Relaxed surfaces of Sr2Ga (Pnma)

Miller indices refer to the conventional cell with roughly a = 8.2 Å, b = 5.5 Å, c = 10.2 Å. A slab's termination, or an adsorbate's site, needn't be the most stable one. Unless it was free, the lattice is the bulk crystal's, which may come from another functional.

A (100) slab (4 Ga and 8 Sr atoms), relaxed in RPBE with the first 5 atoms held:
12
Lattice="5.4949 0 0 0 10.3592 0 0 0 22.4714" pbc="T T F"
Ga 1.374 6.324 9.842
Ga 4.121 1.145 9.996
Sr 4.121 4.427 10.718
Sr 4.121 8.52 11.754
Sr 1.374 1.839 12.138
Sr 4.121 6.801 7.805
Sr 1.374 3.233 8.202
Sr 1.374 9.639 9.221
Ga 1.374 9.115 13.469
Ga 4.121 3.393 13.697
Sr 1.374 5.746 13.652
Sr 4.121 0.26 14.901

A (100) slab (4 Ga and 8 Sr atoms), relaxed in RPBE with the first 6 atoms held:
12
Lattice="5.4949 0 0 0 10.3592 0 0 0 22.4714" pbc="T T F"
Sr 4.121 6.801 6.555
Sr 1.374 3.233 6.952
Sr 1.374 9.639 7.971
Ga 1.374 6.324 8.592
Ga 4.121 1.145 8.746
Sr 4.121 4.427 9.468
Sr 4.121 8.246 10.384
Sr 1.374 1.756 10.994
Ga 1.374 8.94 12.047
Ga 4.121 3.27 12.433
Sr 1.374 5.618 12.492
Sr 4.121 0.046 13.523

A (100) slab with C added as an adsorbate (1 C, 4 Ga and 8 Sr atoms), relaxed in RPBE with the first 6 atoms held:
13
Lattice="5.4949 0 0 0 10.3592 0 0 0 22.4714" pbc="T T F"
Sr 4.121 0.26 6.321
Ga 4.121 3.393 7.525
Sr 1.374 5.746 7.57
Ga 1.374 9.115 7.752
Sr 1.374 1.839 9.084
Sr 4.121 8.52 9.468
Sr 4.121 4.393 10.519
Ga 1.374 6.105 11.401
Ga 4.121 1.147 11.834
Sr 1.374 9.466 11.914
C 4.121 9.575 11.978
Sr 1.374 3.335 13.131
Sr 4.121 7.241 13.207

A (100) slab with C added as an adsorbate (1 C, 4 Ga and 8 Sr atoms), relaxed in RPBE with the first 6 atoms held:
13
Lattice="5.4949 0 0 0 10.3592 0 0 0 22.4714" pbc="T T F"
Sr 4.121 6.801 6.555
Sr 1.374 3.233 6.952
Sr 1.374 9.639 7.971
Ga 1.374 6.324 8.592
Ga 4.121 1.145 8.746
Sr 4.121 4.427 9.468
Sr 4.122 7.982 10.602
Sr 1.374 1.89 10.912
C 4.12 5.357 11.925
Ga 1.375 9.312 12.121
Sr 1.375 5.92 12.355
Ga 4.122 3.639 12.72
Sr 4.122 0.314 13.469
